Relaxed structures: F-43m InSb(110) on P213 RuSi(110)

1 cell of InSb(110) on 1 of RuSi(110), with [1-10] along [001]; the film is strained by +1.8% and +1.8% in the plane and −1.3% along its normal. The learned potential PET-MAD placed the film on the substrate, for up to three pairs of terminations. DFT then relaxed up to 6 Å on each side of the interface, with the rest of the substrate held and the rest of the film rigid, and the same atoms of each slab alone.

The interface (10 In, 28 Ru, 10 Sb and 28 Si atoms), relaxed in r2SCAN+rVV10:
76
Lattice="4.7012 0 0 0 6.6485 0 0 0 60.48" pbc="T T F"
Si 2.843 3.233 7.909
Ru 0.525 2.634 8.431
Si 1.895 0.644 8.58
Ru 4.219 0.105 9.178
Ru 1.905 4.997 9.303
Si 4.315 4.452 9.845
Ru 2.921 2.418 10.119
Si 0.439 1.733 10.646
Si 2.789 6.608 11.095
Si 1.956 3.952 11.687
Ru 0.545 5.855 11.69
Ru 4.146 3.335 12.502
Ru 1.799 1.663 12.577
Si 4.288 1.078 13.349
Ru 2.915 5.785 13.349
Si 0.413 4.986 13.933
Si 2.763 3.324 14.428
Si 1.938 0.584 15.012
Ru 0.565 2.525 15.012
Ru 4.136 0 15.81
Ru 1.786 4.986 15.875
Ru 2.915 2.461 16.674
Si 4.288 4.403 16.674
Si 0.413 1.662 17.257
Si 2.763 0 17.752
Si 1.938 3.908 18.336
Ru 0.565 5.85 18.336
Ru 4.136 3.324 19.134
Ru 1.786 1.662 19.199
Si 4.288 1.078 19.998
Ru 2.915 5.785 19.998
Si 0.413 4.986 20.582
Si 2.763 3.324 21.076
Si 1.938 0.584 21.66
Ru 0.565 2.525 21.66
Ru 4.136 0 22.459
Ru 1.786 4.986 22.523
Ru 2.915 2.461 23.322
Si 4.288 4.403 23.322
Si 0.413 1.662 23.906
Si 2.763 0 24.4
Si 1.938 3.908 24.984
Ru 0.565 5.85 24.984
Ru 1.789 1.657 25.84
Ru 4.136 3.325 25.777
Si 4.294 1.052 26.633
Ru 2.905 5.78 26.632
Si 0.411 5.007 27.234
Si 2.77 3.276 27.707
Ru 0.56 2.518 28.265
Si 1.939 0.537 28.358
Ru 1.814 4.911 29.135
Ru 4.171 6.643 29.114
Si 4.318 4.388 29.882
Ru 2.909 2.453 30.016
Si 0.492 1.682 30.464
In 2.932 0.098 31.534
Sb 1.678 4.15 31.766
Sb 3.542 1.183 34.133
In 1.179 2.793 34.292
Sb 1.169 4.591 36.459
In 3.521 6.222 36.459
Sb 3.52 1.267 38.737
In 1.171 2.898 38.737
Sb 1.169 4.591 41.015
In 3.521 6.222 41.015
Sb 3.52 1.267 43.293
In 1.171 2.898 43.293
Sb 1.169 4.591 45.571
In 3.521 6.222 45.571
Sb 3.52 1.267 47.849
In 1.171 2.898 47.849
Sb 1.174 4.641 50.103
In 3.528 6.267 50.18
In 1.164 2.43 51.823
Sb 3.515 1.086 52.631

The strained slab of F-43m InSb(110) alone (10 In and 10 Sb atoms), relaxed in r2SCAN+rVV10:
20
Lattice="4.7012 0 0 0 6.6485 0 0 0 34.56" pbc="T T F"
Sb 1.101 4.024 6.785
In 3.451 5.375 7.6
In 1.105 2.577 9.238
Sb 3.456 0.94 9.329
Sb 1.106 4.214 11.584
In 3.458 5.845 11.583
Sb 3.457 0.89 13.862
In 1.108 2.521 13.861
Sb 1.106 4.214 16.14
In 3.458 5.845 16.139
Sb 3.457 0.89 18.418
In 1.108 2.521 18.417
Sb 1.106 4.214 20.696
In 3.458 5.845 20.695
Sb 3.457 0.89 22.974
In 1.108 2.521 22.973
Sb 1.111 4.263 25.227
In 3.465 5.89 25.304
In 1.101 2.053 26.947
Sb 3.452 0.709 27.755
